Relaxed structures: P6/mmm ScB2(10-11) on Aea2 Si2CN4(100)

7 cells of ScB2(10-11) on 3 of Si2CN4(100), with [11-2-3] along [001]; the film is strained by +2.5% and +0.6% in the plane and −0.3% along its normal. The learned potential PET-MAD placed the film on the substrate, for up to three pairs of terminations. DFT then relaxed up to 6 Å on each side of the interface, with the rest of the substrate held and the rest of the film rigid, and the same atoms of each slab alone.

The interface (84 B, 21 C, 84 N, 42 Sc and 42 Si atoms), relaxed in r2SCAN+rVV10:
273
Lattice="4.8351 0 0 -2.4176 20.9052 0 0 0 44.8" pbc="T T F"
N 4.102 2.68 7.211
N 1.685 9.649 7.211
N -0.733 16.617 7.211
N 1.886 0.836 7.636
N -0.531 7.804 7.636
N 1.886 14.773 7.636
Si 2.612 2.332 7.705
N -0.152 5.425 7.697
C -0.287 6.603 7.667
Si 0.195 9.3 7.705
N 2.265 12.393 7.697
C 2.13 13.571 7.667
Si 2.612 16.269 7.705
N -0.152 19.361 7.697
C -0.287 20.54 7.667
Si -0.022 3.79 8.227
Si 2.396 10.758 8.227
Si -0.022 17.727 8.227
N 1.663 3.497 8.503
N -0.755 10.465 8.503
N 1.663 17.433 8.503
N 4.098 3.741 9.842
N 1.68 10.709 9.842
N -0.738 17.678 9.842
Si 2.419 4.102 9.961
Si 0.001 11.07 9.961
Si 2.419 18.039 9.961
N 2.147 5.763 10.145
N -0.27 12.732 10.145
N 2.147 19.7 10.145
C 2.201 6.93 10.444
C -0.217 13.898 10.444
C 2.201 20.867 10.444
N 4.607 1.131 10.73
N 2.189 8.1 10.73
N -0.228 15.068 10.73
Si 0.004 2.788 11.07
Si 2.422 9.756 11.07
Si 0.004 16.725 11.07
N 1.672 3.189 11.229
N -0.746 10.158 11.229
N 1.672 17.126 11.229
N 4.098 3.167 12.581
N 1.681 10.136 12.581
N -0.737 17.104 12.581
Si 2.423 2.816 12.735
Si 0.005 9.784 12.735
Si 2.423 16.752 12.735
N 2.144 1.196 13.119
N -0.274 8.164 13.119
N 2.144 15.133 13.119
C 2.175 0 13.261
C -0.242 6.968 13.261
C 2.175 13.937 13.261
N -0.274 5.772 13.402
N 2.144 12.741 13.402
N -0.274 19.709 13.402
Si 0.005 4.153 13.786
Si 2.423 11.121 13.786
Si 0.005 18.09 13.786
N 1.681 3.801 13.941
N -0.737 10.769 13.941
N 1.681 17.738 13.941
N 4.098 3.801 15.304
N 1.681 10.769 15.304
N -0.737 17.738 15.304
Si 2.423 4.153 15.458
Si 0.005 11.121 15.458
Si 2.423 18.09 15.458
N 2.144 5.772 15.843
N -0.274 12.741 15.843
N 2.144 19.709 15.843
C 4.593 0 15.984
C 2.175 6.968 15.984
C -0.242 13.937 15.984
N 4.561 1.196 16.125
N 2.144 8.164 16.125
N -0.274 15.133 16.125
Si 0.005 2.816 16.51
Si 2.423 9.784 16.51
Si 0.005 16.752 16.51
N 1.681 3.167 16.664
N -0.737 10.136 16.664
N 1.681 17.104 16.664
N 4.098 3.167 18.027
N 1.681 10.136 18.027
N -0.737 17.104 18.027
Si 2.423 2.816 18.182
Si 0.005 9.784 18.182
Si 2.423 16.752 18.182
N 2.144 1.196 18.566
N -0.274 8.164 18.566
N 2.144 15.133 18.566
C 2.175 0 18.707
C -0.242 6.968 18.707
C 2.175 13.937 18.707
N -0.274 5.772 18.849
N 2.144 12.741 18.849
N -0.274 19.709 18.849
Si 0.005 4.153 19.233
Si 2.423 11.121 19.233
Si 0.005 18.09 19.233
N 1.681 3.801 19.387
N -0.737 10.769 19.387
N 1.681 17.738 19.387
N 4.09 3.792 20.741
N -0.747 17.746 20.747
N 1.687 10.755 20.753
Si 2.423 4.186 20.896
Si 0.018 11.15 20.894
Si 2.413 18.104 20.903
N -0.186 12.795 21.186
N 2.189 5.833 21.265
N 2.144 19.75 21.273
C -0.246 13.969 21.438
C 4.586 0.022 21.524
C 2.198 7.016 21.504
N -0.368 15.14 21.695
N 4.552 1.202 21.796
N 2.155 8.191 21.773
Si -0.007 2.87 22.003
Si 2.426 9.857 22.026
Si -0.026 16.782 21.99
N 1.673 3.227 22.116
N -0.722 10.184 22.128
N 1.666 17.075 22.063
N 4.07 3.39 23.466
N 1.674 10.307 23.533
N -0.779 17.207 23.486
Si 0.039 9.859 23.643
N 2.764 12.879 23.636
Si 2.379 16.846 23.624
Si 2.396 3.051 23.674
C 2.453 14.029 23.825
N -0.159 8.067 23.886
C 2.114 0.231 24.147
N 2.074 15.167 24.121
N -0.357 19.939 24.063
N 2.056 1.458 24.301
C -0.273 6.985 24.353
Si 2.56 11.42 24.646
N 1.643 17.88 24.719
Si -0.019 18.27 24.668
N 1.682 4.019 24.875
Si -0.029 4.056 24.9
N -0.806 10.516 24.922
N -0.376 5.932 25.062
B 2.241 12.168 26.507
Sc 1.718 2.421 26.605
B 4.153 3.289 26.584
Sc 2.617 5.321 26.617
B 0.259 6.178 26.573
Sc 0.981 14.403 26.644
B -0.453 18.208 26.6
B 3.167 0.235 26.729
Sc 3.695 8.541 26.672
B 1.353 9.184 26.726
Sc -0.106 11.362 26.738
B -1.363 15.174 26.682
Sc 1.992 17.387 26.729
Sc -1.776 20.302 26.692
B 1.306 7.538 27.042
B 4.134 1.573 27.102
B -1.466 13.524 27.084
B 2.248 10.523 27.241
B -0.428 16.505 27.154
B 0.617 19.531 27.211
B 0.256 4.587 27.312
B 2.374 7.179 28.535
B -0.398 13.166 28.547
B 0.329 1.204 28.552
B 1.375 4.2 28.578
B 3.413 10.164 28.569
B 0.655 16.129 28.563
B 1.722 19.135 28.573
Sc 3.75 3.353 28.908
Sc -0.073 6.38 28.92
Sc 2.019 12.334 28.876
Sc -0.727 18.294 28.912
Sc 2.696 0.405 28.989
Sc 0.949 9.33 28.994
Sc 3.029 15.311 28.971
B 0.653 14.463 29.249
B 1.37 2.524 29.263
B 2.393 5.514 29.26
B 3.399 8.491 29.26
B -0.388 11.492 29.272
B 1.698 17.46 29.284
B -2.087 20.447 29.267
B 2.427 2.158 30.709
B 3.459 5.147 30.709
B -0.351 8.118 30.699
B 0.685 11.127 30.713
B 1.721 14.093 30.701
B 2.767 17.09 30.712
B -1.032 20.071 30.707
Sc 0.017 1.321 31.046
Sc 1.05 4.303 31.047
Sc 2.072 7.29 31.039
Sc 3.111 10.279 31.048
Sc 0.351 16.251 31.047
Sc -0.695 13.266 31.05
Sc 1.389 19.237 31.055
B 2.43 0.481 31.42
B 3.466 3.468 31.42
B -0.333 6.454 31.42
B 0.703 9.441 31.42
B 1.739 12.427 31.42
B 2.775 15.414 31.42
B -1.024 18.4 31.42
B 3.503 0.11 32.853
B -0.296 3.096 32.853
B 0.74 6.083 32.853
B 1.776 9.069 32.853
B 2.813 12.056 32.853
B -0.987 15.042 32.853
B 0.05 18.029 32.853
Sc 2.118 2.264 33.208
Sc 3.154 5.25 33.208
Sc -0.645 8.237 33.208
Sc 0.391 11.223 33.208
Sc 1.427 14.21 33.208
Sc 2.463 17.196 33.208
Sc -1.336 20.183 33.208
B 4.55 1.421 33.558
B 0.751 4.407 33.558
B 1.787 7.394 33.558
B 2.823 10.38 33.558
B -0.976 13.367 33.558
B 0.06 16.353 33.558
B 1.096 19.34 33.558
B 0.769 1.055 35.011
B 1.805 4.041 35.011
B 2.842 7.028 35.011
B -0.958 10.014 35.011
B 0.079 13.001 35.011
B 1.115 15.987 35.011
B 2.151 18.974 35.011
Sc 3.191 0.219 35.298
Sc 4.227 3.206 35.298
Sc 0.428 6.192 35.298
Sc 1.464 9.179 35.298
Sc 2.5 12.165 35.298
Sc -1.299 15.152 35.298
Sc -0.263 18.138 35.298
B 1.792 2.374 35.716
B 2.828 5.36 35.716
B 3.864 8.347 35.716
B 0.065 11.333 35.716
B 1.101 14.32 35.716
B 2.137 17.306 35.716
B -1.662 20.293 35.716
B 2.926 1.982 37.192
B 3.962 4.969 37.192
B 0.163 7.955 37.192
B 1.199 10.942 37.192
B 2.235 13.928 37.192
B -1.564 16.915 37.192
B -0.528 19.901 37.192
Sc 0.485 1.154 37.528
Sc 1.521 4.141 37.528
Sc 2.557 7.127 37.528
Sc 3.593 10.114 37.528
Sc -0.206 13.1 37.528
Sc 0.83 16.087 37.528
Sc 1.866 19.073 37.528
B 2.945 0.302 37.636
B 3.981 3.288 37.636
B 0.182 6.275 37.636
B 1.218 9.261 37.636
B 2.254 12.248 37.636
B -1.545 15.234 37.636
B -0.509 18.22 37.636

The strained slab of P6/mmm ScB2(10-11) alone (84 B and 42 Sc atoms), relaxed in r2SCAN+rVV10:
126
Lattice="4.8351 0 0 -2.4176 20.9052 0 0 0 25.6" pbc="T T F"
B 2.973 0.298 7.302
B 4.009 3.285 7.302
B 0.21 6.271 7.302
B 1.246 9.258 7.302
B 2.282 12.244 7.302
B -1.517 15.231 7.302
B -0.481 18.217 7.302
Sc 1.626 2.437 7.4
Sc 2.662 5.423 7.4
Sc 3.699 8.409 7.4
Sc -0.1 11.396 7.4
Sc 0.936 14.382 7.4
Sc 1.972 17.369 7.4
Sc -1.827 20.355 7.4
B 4.023 1.609 7.765
B 0.224 4.595 7.765
B 1.26 7.582 7.765
B 2.296 10.568 7.765
B -1.503 13.555 7.765
B -0.467 16.541 7.765
B 0.569 19.527 7.765
B 0.326 1.213 9.214
B 1.362 4.2 9.214
B 2.398 7.186 9.215
B 3.434 10.173 9.215
B -0.365 13.159 9.214
B 0.671 16.146 9.215
B 1.708 19.132 9.214
Sc 2.71 0.388 9.624
Sc 3.747 3.374 9.624
Sc -0.052 6.361 9.624
Sc 0.984 9.347 9.624
Sc 2.02 12.334 9.624
Sc 3.056 15.32 9.624
Sc -0.743 18.307 9.624
B 1.346 2.532 9.925
B 2.382 5.519 9.925
B 3.418 8.505 9.925
B -0.381 11.492 9.925
B 0.655 14.478 9.925
B 1.691 17.465 9.925
B -2.108 20.451 9.925
B 2.407 2.165 11.37
B 3.443 5.152 11.37
B -0.356 8.138 11.37
B 0.68 11.124 11.37
B 1.716 14.111 11.37
B 2.752 17.097 11.37
B -1.047 20.084 11.37
Sc -0.006 1.329 11.707
Sc 1.03 4.315 11.707
Sc 2.066 7.301 11.707
Sc 3.102 10.288 11.707
Sc -0.697 13.274 11.707
Sc 0.339 16.261 11.707
Sc 1.375 19.247 11.707
B 2.416 0.492 12.085
B 3.452 3.478 12.085
B -0.347 6.465 12.085
B 0.689 9.451 12.085
B 1.725 12.438 12.085
B 2.761 15.424 12.085
B -1.038 18.411 12.085
B 3.489 0.12 13.518
B -0.31 3.107 13.518
B 0.726 6.093 13.518
B 1.762 9.08 13.518
B 2.798 12.066 13.518
B -1.001 15.053 13.518
B 0.036 18.039 13.518
Sc 2.104 2.275 13.872
Sc 3.14 5.261 13.872
Sc -0.659 8.248 13.872
Sc 0.377 11.234 13.872
Sc 1.413 14.22 13.872
Sc 2.449 17.207 13.872
Sc -1.35 20.193 13.872
B 4.536 1.431 14.223
B 0.737 4.418 14.223
B 1.773 7.404 14.223
B 2.809 10.391 14.223
B -0.99 13.377 14.223
B 0.046 16.364 14.223
B 1.082 19.35 14.223
B 0.755 1.065 15.676
B 1.791 4.052 15.676
B 2.827 7.038 15.676
B -0.972 10.025 15.676
B 0.065 13.011 15.676
B 1.101 15.998 15.676
B 2.137 18.984 15.676
Sc 3.177 0.23 15.963
Sc 4.213 3.216 15.963
Sc 0.414 6.203 15.963
Sc 1.45 9.189 15.963
Sc 2.486 12.176 15.963
Sc -1.313 15.162 15.963
Sc -0.277 18.149 15.963
B 1.778 2.384 16.381
B 2.814 5.371 16.381
B 3.85 8.357 16.381
B 0.051 11.344 16.381
B 1.087 14.33 16.381
B 2.123 17.317 16.381
B -1.676 20.303 16.381
B 2.912 1.993 17.857
B 3.948 4.979 17.857
B 0.149 7.966 17.857
B 1.185 10.952 17.857
B 2.221 13.939 17.857
B -1.578 16.925 17.857
B -0.542 19.912 17.857
Sc 0.471 1.165 18.192
Sc 1.507 4.151 18.192
Sc 2.543 7.138 18.192
Sc 3.579 10.124 18.192
Sc -0.22 13.111 18.192
Sc 0.816 16.097 18.192
Sc 1.852 19.084 18.192
B 2.931 0.312 18.3
B 3.967 3.299 18.3
B 0.168 6.285 18.3
B 1.204 9.272 18.3
B 2.24 12.258 18.3
B -1.559 15.244 18.3
B -0.523 18.231 18.3
